Relaxed structures from a DFT study of SiCl2OCH(CH2N(CH3)2)(CH3) adsorbed on Ni/Si-terminated NiSi(111)

They can include metastable forms and reference structures, such as a clean host or a free molecule. Learned potentials proposed many of the starting structures, and made any amorphous part.

A slab (C5Cl2H12NNi56OSi65), relaxed in rev-vdW-DF2 with the first 68 atoms held:
142
Lattice="12.7812 0 0 -2.3901 12.0786 0 0 0 27.5" pbc="T T F"
Si 12.391 1.375 6
Si 5.402 4.395 6
Si 11.195 7.415 6
Si 4.207 10.434 6
Ni 7.761 0.351 6.214
Ni 0.773 3.371 6.214
Ni 6.566 6.391 6.214
Ni -0.422 9.41 6.214
Si 2.795 2.331 6.349
Si 8.588 5.351 6.349
Si 1.6 8.37 6.349
Si 7.393 11.39 6.349
Si 8.068 2.721 6.425
Si 1.08 5.741 6.425
Si 6.873 8.76 6.425
Si -0.115 11.78 6.425
Ni 10.09 1.681 6.56
Ni 3.102 4.701 6.56
Ni 8.895 7.721 6.56
Ni 1.907 10.74 6.56
Si 5.46 0.657 6.774
Si 11.253 3.677 6.774
Si 4.265 6.697 6.774
Si 10.058 9.716 6.774
Ni 4.741 2.824 7.511
Ni 10.534 5.844 7.511
Ni 3.546 8.863 7.511
Ni 9.339 11.883 7.511
Ni 1.213 1.257 7.78
Ni 7.007 4.277 7.78
Ni 0.018 7.296 7.78
Ni 5.811 10.316 7.78
Si 7.483 0.404 8.517
Si 0.494 3.424 8.517
Si 6.288 6.443 8.517
Si -0.701 9.463 8.517
Ni 8.646 2.4 8.731
Ni 1.658 5.42 8.731
Ni 7.451 8.439 8.731
Ni 0.463 11.459 8.731
Si 10.668 1.36 8.866
Si 3.16 1.75 8.942
Si 3.68 4.379 8.866
Si 8.953 4.77 8.942
Si 9.473 7.399 8.866
Si 1.965 7.789 8.942
Si 2.485 10.419 8.866
Si 7.758 10.809 8.942
Ni 5.182 0.71 9.077
Ni 10.975 3.73 9.077
Ni 3.987 6.749 9.077
Ni 9.78 9.769 9.077
Si 6.345 2.706 9.291
Si -0.643 5.725 9.291
Si 5.15 8.745 9.291
Si -1.838 11.765 9.291
Ni -0.167 1.853 10.028
Ni 5.627 4.873 10.028
Ni -1.362 7.892 10.028
Ni 4.432 10.912 10.028
Ni 9.087 0.286 10.296
Ni 2.099 3.305 10.296
Ni 7.892 6.325 10.296
Ni 0.903 9.345 10.296
Si 8.368 2.453 11.033
Si 1.38 5.472 11.033
Si 7.173 8.492 11.033
Si 0.185 11.512 11.033
Ni 9.53 4.442 11.237
Ni 2.526 7.476 11.237
Ni 8.329 10.48 11.23
Ni 3.722 1.449 11.268
Si 5.744 0.377 11.411
Si 11.553 3.372 11.436
Si 4.538 6.404 11.423
Si 9.821 6.82 11.447
Si 10.351 9.428 11.398
Si 11.021 0.769 11.479
Si 4.03 3.817 11.462
Si 2.844 9.85 11.454
Ni 6.051 2.749 11.576
Ni -0.945 5.74 11.556
Ni 4.854 8.78 11.58
Ni -2.127 11.797 11.584
Si 1.431 1.721 11.764
Si 7.24 4.742 11.786
Si 0.232 7.747 11.802
Si 6.041 10.779 11.788
Ni 7.691 0.877 12.523
Ni 6.496 6.915 12.522
Ni 0.695 3.928 12.632
Ni -0.503 9.956 12.592
Ni 9.924 2.312 12.849
Ni 8.728 8.355 12.845
Ni 1.768 11.413 12.836
Ni 2.954 5.351 12.888
Si 9.202 4.365 13.632
Si 2.213 7.43 13.588
Si 8.001 10.411 13.628
Ni 11.48 0.442 13.709
Si 3.363 1.346 13.652
Ni 4.512 3.436 13.67
Ni 10.268 6.477 13.657
Ni 3.326 9.504 13.685
Ni 1.016 1.621 13.94
Si 6.453 2.313 13.928
Si -0.584 5.389 13.907
Si 5.26 8.359 13.945
Si 10.652 8.892 13.949
Si 11.846 2.819 14.019
Ni 6.847 4.595 13.975
Si 4.933 5.846 14.013
Ni 5.647 10.642 13.979
Si -1.752 11.424 13.959
Si 3.726 11.887 14.025
Ni -0.158 7.716 14.084
Si 9.261 0.494 14.247
Si 1.141 9.663 14.196
Si 2.332 3.536 14.284
Si 8.06 6.53 14.251
H 2.166 6.417 15.754
Si -0.142 7.92 16.245
N 2.308 3.661 16.421
H 4.28 4.482 16.45
Cl 0.924 10.121 16.447
H 2.201 1.535 16.519
H 0.624 2.366 16.621
H 4.192 2.722 16.623
H 0.495 4.7 16.56
C 1.959 6.24 16.828
C 1.676 2.405 16.932
C 3.714 3.667 16.911
C 1.498 4.786 17.008
O 0.806 7.004 17.241
H 4.089 6.315 17.319
Cl 11.033 8.303 17.505
H 3.195 7.82 17.569
C 3.132 6.727 17.662
H 1.745 2.396 18.032
H 3.716 3.768 18.009
H 1.398 4.59 18.091
H 2.989 6.477 18.724

A slab (C5Cl2H12NNi56OSi65), relaxed in rev-vdW-DF2 with the first 68 atoms held:
142
Lattice="12.7812 0 0 -2.3901 12.0786 0 0 0 27.5" pbc="T T F"
Si 12.391 1.375 6
Si 5.402 4.395 6
Si 11.195 7.415 6
Si 4.207 10.434 6
Ni 7.761 0.351 6.214
Ni 0.773 3.371 6.214
Ni 6.566 6.391 6.214
Ni -0.422 9.41 6.214
Si 2.795 2.331 6.349
Si 8.588 5.351 6.349
Si 1.6 8.37 6.349
Si 7.393 11.39 6.349
Si 8.068 2.721 6.425
Si 1.08 5.741 6.425
Si 6.873 8.76 6.425
Si -0.115 11.78 6.425
Ni 10.09 1.681 6.56
Ni 3.102 4.701 6.56
Ni 8.895 7.721 6.56
Ni 1.907 10.74 6.56
Si 5.46 0.657 6.774
Si 11.253 3.677 6.774
Si 4.265 6.697 6.774
Si 10.058 9.716 6.774
Ni 4.741 2.824 7.511
Ni 10.534 5.844 7.511
Ni 3.546 8.863 7.511
Ni 9.339 11.883 7.511
Ni 1.213 1.257 7.78
Ni 7.007 4.277 7.78
Ni 0.018 7.296 7.78
Ni 5.811 10.316 7.78
Si 7.483 0.404 8.517
Si 0.494 3.424 8.517
Si 6.288 6.443 8.517
Si -0.701 9.463 8.517
Ni 8.646 2.4 8.731
Ni 1.658 5.42 8.731
Ni 7.451 8.439 8.731
Ni 0.463 11.459 8.731
Si 10.668 1.36 8.866
Si 3.16 1.75 8.942
Si 3.68 4.379 8.866
Si 8.953 4.77 8.942
Si 9.473 7.399 8.866
Si 1.965 7.789 8.942
Si 2.485 10.419 8.866
Si 7.758 10.809 8.942
Ni 5.182 0.71 9.077
Ni 10.975 3.73 9.077
Ni 3.987 6.749 9.077
Ni 9.78 9.769 9.077
Si 6.345 2.706 9.291
Si -0.643 5.725 9.291
Si 5.15 8.745 9.291
Si -1.838 11.765 9.291
Ni -0.167 1.853 10.028
Ni 5.627 4.873 10.028
Ni -1.362 7.892 10.028
Ni 4.432 10.912 10.028
Ni 9.087 0.286 10.296
Ni 2.099 3.305 10.296
Ni 7.892 6.325 10.296
Ni 0.903 9.345 10.296
Si 8.368 2.453 11.033
Si 1.38 5.472 11.033
Si 7.173 8.492 11.033
Si 0.185 11.512 11.033
Ni 9.529 4.439 11.226
Ni 8.326 10.484 11.23
Ni 3.724 1.448 11.253
Ni 2.521 7.482 11.271
Si 5.748 0.378 11.409
Si 11.556 3.384 11.428
Si 4.53 6.408 11.42
Si 10.338 9.419 11.417
Si 11.021 0.772 11.477
Si 4.028 3.819 11.467
Si 9.825 6.806 11.481
Si 2.839 9.844 11.467
Ni 6.051 2.751 11.578
Ni -0.933 5.756 11.575
Ni 4.852 8.785 11.582
Ni -2.125 11.802 11.582
Si 1.43 1.723 11.758
Si 7.243 4.743 11.786
Si 0.238 7.756 11.784
Si 6.039 10.782 11.789
Ni 7.691 0.883 12.53
Ni 6.489 6.92 12.522
Ni 0.694 3.925 12.643
Ni -0.508 9.948 12.563
Ni 9.923 2.315 12.841
Ni 8.724 8.354 12.844
Ni 1.764 11.406 12.814
Ni 2.942 5.357 12.896
Si 3.38 1.336 13.623
Si 9.218 4.381 13.623
Si 8.005 10.405 13.63
Ni 11.487 0.432 13.704
Ni 4.519 3.442 13.675
Ni 10.29 6.499 13.715
Si 2.165 7.448 13.671
Ni 3.294 9.519 13.7
Ni 1.017 1.598 13.933
Si 6.452 2.317 13.937
Si -0.55 5.417 13.932
Si 5.22 8.364 13.945
Si -1.743 11.394 13.942
Si 11.848 2.808 13.986
Ni 6.853 4.603 13.975
Si 4.931 5.843 13.974
Ni -0.162 7.691 13.972
Si 10.663 8.867 13.995
Ni 5.646 10.644 13.977
Si 3.714 11.883 14.017
Si 9.269 0.492 14.245
Si 8.068 6.537 14.247
Si 2.338 3.496 14.27
Si 1.056 9.717 14.278
H 1.435 1.148 16.218
H 2.712 5.749 16.228
N 2.321 3.663 16.344
H 3.928 2.298 16.386
H 4.166 4.717 16.416
H 0.543 4.797 16.471
Si 0.726 10.545 16.484
H 0.296 3.032 16.582
O 3.144 0.098 16.739
C 3.124 4.862 16.728
C 0.947 3.862 16.882
C 2.203 1.144 17.024
C 3.006 2.461 16.964
Cl -0.968 9.683 17.362
Cl 2.343 9.864 17.609
H 3.076 4.993 17.82
H 3.295 2.758 17.988
H 0.991 3.939 17.98
H 0.942 0.013 18.384
C 1.548 0.926 18.382
H 0.894 1.77 18.639
H 2.322 0.837 19.159

A slab (C5Cl2H12NNi56OSi65), relaxed in rev-vdW-DF2 with the first 68 atoms held:
142
Lattice="12.7812 0 0 -2.3901 12.0786 0 0 0 27.5" pbc="T T F"
Si 12.391 1.375 6
Si 5.402 4.395 6
Si 11.195 7.415 6
Si 4.207 10.434 6
Ni 7.761 0.351 6.214
Ni 0.773 3.371 6.214
Ni 6.566 6.391 6.214
Ni -0.422 9.41 6.214
Si 2.795 2.331 6.349
Si 8.588 5.351 6.349
Si 1.6 8.37 6.349
Si 7.393 11.39 6.349
Si 8.068 2.721 6.425
Si 1.08 5.741 6.425
Si 6.873 8.76 6.425
Si -0.115 11.78 6.425
Ni 10.09 1.681 6.56
Ni 3.102 4.701 6.56
Ni 8.895 7.721 6.56
Ni 1.907 10.74 6.56
Si 5.46 0.657 6.774
Si 11.253 3.677 6.774
Si 4.265 6.697 6.774
Si 10.058 9.716 6.774
Ni 4.741 2.824 7.511
Ni 10.534 5.844 7.511
Ni 3.546 8.863 7.511
Ni 9.339 11.883 7.511
Ni 1.213 1.257 7.78
Ni 7.007 4.277 7.78
Ni 0.018 7.296 7.78
Ni 5.811 10.316 7.78
Si 7.483 0.404 8.517
Si 0.494 3.424 8.517
Si 6.288 6.443 8.517
Si -0.701 9.463 8.517
Ni 8.646 2.4 8.731
Ni 1.658 5.42 8.731
Ni 7.451 8.439 8.731
Ni 0.463 11.459 8.731
Si 10.668 1.36 8.866
Si 3.16 1.75 8.942
Si 3.68 4.379 8.866
Si 8.953 4.77 8.942
Si 9.473 7.399 8.866
Si 1.965 7.789 8.942
Si 2.485 10.419 8.866
Si 7.758 10.809 8.942
Ni 5.182 0.71 9.077
Ni 10.975 3.73 9.077
Ni 3.987 6.749 9.077
Ni 9.78 9.769 9.077
Si 6.345 2.706 9.291
Si -0.643 5.725 9.291
Si 5.15 8.745 9.291
Si -1.838 11.765 9.291
Ni -0.167 1.853 10.028
Ni 5.627 4.873 10.028
Ni -1.362 7.892 10.028
Ni 4.432 10.912 10.028
Ni 9.087 0.286 10.296
Ni 2.099 3.305 10.296
Ni 7.892 6.325 10.296
Ni 0.903 9.345 10.296
Si 8.368 2.453 11.033
Si 1.38 5.472 11.033
Si 7.173 8.492 11.033
Si 0.185 11.512 11.033
Ni 3.727 1.421 11.226
Ni 2.542 7.473 11.241
Ni 8.321 10.479 11.236
Ni 9.514 4.475 11.289
Si 5.75 0.372 11.406
Si 11.518 3.373 11.421
Si 4.567 6.402 11.431
Si 9.819 6.845 11.436
Si 10.333 9.424 11.411
Si 2.843 9.851 11.449
Si 11.014 0.767 11.494
Si 4.028 3.791 11.479
Ni 6.049 2.745 11.575
Ni -0.949 5.752 11.558
Ni 4.85 8.781 11.571
Ni -2.132 11.794 11.58
Si 1.442 1.715 11.791
Si 7.22 4.742 11.773
Si 0.249 7.743 11.787
Si 6.038 10.785 11.794
Ni 7.682 0.89 12.54
Ni 0.698 3.89 12.514
Ni 6.499 6.938 12.621
Ni -0.506 9.947 12.557
Ni 2.937 5.333 12.843
Ni 1.763 11.416 12.831
Ni 9.931 2.318 12.871
Ni 8.74 8.357 12.897
Si 3.401 1.366 13.634
Ni 10.295 6.42 13.624
Si 2.251 7.39 13.621
Si 7.987 10.418 13.637
Ni 11.488 0.442 13.725
Ni 4.494 3.467 13.71
Si 9.144 4.339 13.672
Ni 3.299 9.52 13.69
Si 6.428 2.342 13.936
Si -0.529 5.33 13.879
Si 5.223 8.41 13.894
Ni 1.05 1.597 13.986
Si 11.898 2.819 14.029
Ni 6.809 4.629 13.957
Si 4.869 5.841 14.017
Si 10.701 8.86 13.953
Ni 5.627 10.681 13.985
Si -1.748 11.403 13.964
Si 3.701 11.909 14.023
Ni -0.125 7.654 14.062
Si 1.116 9.617 14.127
Si 9.265 0.509 14.256
Si 2.271 3.529 14.251
Si 8.133 6.538 14.288
H 10.714 6.232 16.143
Si 0.047 7.948 16.225
H 5.931 7.17 16.284
H 6.957 8.645 16.266
N 8.022 6.807 16.381
H 9.358 8.428 16.378
H 6.861 5.058 16.62
Cl 0.633 10.053 16.59
H 8.617 4.785 16.698
C 6.83 7.645 16.7
C 7.81 5.466 16.993
C 9.201 7.524 16.988
C 10.543 6.784 17.091
Cl 1.608 6.937 17.214
O -1.267 7.841 17.23
H 6.722 7.724 17.794
H 8.9 7.853 17.999
H 7.774 5.567 18.09
H 10.087 4.964 18.23
H -1.011 5.515 18.311
C 10.725 5.853 18.283
H 10.513 6.39 19.219

A slab (C5Cl2H12NNi56OSi65), relaxed in rev-vdW-DF2 with the first 68 atoms held:
142
Lattice="12.7812 0 0 -2.3901 12.0786 0 0 0 27.5" pbc="T T F"
Si 12.391 1.375 6
Si 5.402 4.395 6
Si 11.195 7.415 6
Si 4.207 10.434 6
Ni 7.761 0.351 6.214
Ni 0.773 3.371 6.214
Ni 6.566 6.391 6.214
Ni -0.422 9.41 6.214
Si 2.795 2.331 6.349
Si 8.588 5.351 6.349
Si 1.6 8.37 6.349
Si 7.393 11.39 6.349
Si 8.068 2.721 6.425
Si 1.08 5.741 6.425
Si 6.873 8.76 6.425
Si -0.115 11.78 6.425
Ni 10.09 1.681 6.56
Ni 3.102 4.701 6.56
Ni 8.895 7.721 6.56
Ni 1.907 10.74 6.56
Si 5.46 0.657 6.774
Si 11.253 3.677 6.774
Si 4.265 6.697 6.774
Si 10.058 9.716 6.774
Ni 4.741 2.824 7.511
Ni 10.534 5.844 7.511
Ni 3.546 8.863 7.511
Ni 9.339 11.883 7.511
Ni 1.213 1.257 7.78
Ni 7.007 4.277 7.78
Ni 0.018 7.296 7.78
Ni 5.811 10.316 7.78
Si 7.483 0.404 8.517
Si 0.494 3.424 8.517
Si 6.288 6.443 8.517
Si -0.701 9.463 8.517
Ni 8.646 2.4 8.731
Ni 1.658 5.42 8.731
Ni 7.451 8.439 8.731
Ni 0.463 11.459 8.731
Si 10.668 1.36 8.866
Si 3.16 1.75 8.942
Si 3.68 4.379 8.866
Si 8.953 4.77 8.942
Si 9.473 7.399 8.866
Si 1.965 7.789 8.942
Si 2.485 10.419 8.866
Si 7.758 10.809 8.942
Ni 5.182 0.71 9.077
Ni 10.975 3.73 9.077
Ni 3.987 6.749 9.077
Ni 9.78 9.769 9.077
Si 6.345 2.706 9.291
Si -0.643 5.725 9.291
Si 5.15 8.745 9.291
Si -1.838 11.765 9.291
Ni -0.167 1.853 10.028
Ni 5.627 4.873 10.028
Ni -1.362 7.892 10.028
Ni 4.432 10.912 10.028
Ni 9.087 0.286 10.296
Ni 2.099 3.305 10.296
Ni 7.892 6.325 10.296
Ni 0.903 9.345 10.296
Si 8.368 2.453 11.033
Si 1.38 5.472 11.033
Si 7.173 8.492 11.033
Si 0.185 11.512 11.033
Ni 9.524 4.444 11.241
Ni 2.528 7.461 11.22
Ni 8.327 10.48 11.224
Ni 3.719 1.456 11.285
Si 5.725 0.359 11.417
Si 11.559 3.39 11.426
Si 4.027 3.824 11.427
Si 4.542 6.41 11.396
Si 10.347 9.426 11.41
Si 11.019 0.771 11.477
Si 9.833 6.819 11.467
Si 2.83 9.828 11.498
Ni 6.045 2.743 11.557
Ni -0.933 5.761 11.586
Ni 4.855 8.778 11.577
Ni -2.134 11.8 11.575
Si 1.422 1.725 11.785
Si 7.234 4.742 11.817
Si 0.242 7.77 11.795
Si 6.044 10.772 11.789
Ni 7.694 0.87 12.505
Ni -0.502 9.956 12.548
Ni 0.704 3.929 12.639
Ni 6.482 6.93 12.552
Ni 9.921 2.312 12.839
Ni 8.748 8.385 12.841
Ni 2.946 5.345 12.864
Ni 1.747 11.384 12.869
Ni 4.506 3.404 13.603
Si 9.245 4.366 13.638
Si 2.21 7.422 13.601
Si 8.009 10.429 13.629
Ni 11.488 0.455 13.709
Si 3.332 1.326 13.664
Ni 10.303 6.508 13.711
Ni 3.312 9.522 13.733
Si 6.515 2.348 13.848
Si -0.543 5.408 13.942
Si 4.892 5.854 13.934
Si -1.743 11.42 13.941
Ni 1.024 1.627 13.983
Si 11.854 2.822 13.992
Ni -0.152 7.679 13.989
Si 5.241 8.392 13.957
Si 10.69 8.897 14.021
Ni 5.65 10.666 13.982
Si 3.717 11.905 14.017
Ni 6.832 4.659 14.121
Si 8.112 6.555 14.135
Si 9.266 0.508 14.253
Si 2.346 3.55 14.299
Si 1.09 9.585 14.268
H 4.837 2.912 15.716
H 3.581 5.689 16.248
H 1.818 6.022 16.162
N 2.313 3.971 16.349
Si 6.679 4.962 16.344
H 0.218 4.346 16.397
C 2.597 5.409 16.634
H 0.679 2.638 16.662
C 4.736 3.081 16.811
C 0.946 3.681 16.879
H 2.881 2.05 16.972
C 3.248 3.075 17.133
O 5.345 4.328 17.137
Cl 6.593 6.936 17.093
H 4.972 0.962 17.24
H 6.484 1.9 17.294
Cl 8.375 4.158 17.315
C 5.414 1.925 17.54
H 2.59 5.563 17.725
H 0.939 3.857 17.966
H 3.103 3.331 18.198
H 5.316 2.042 18.63
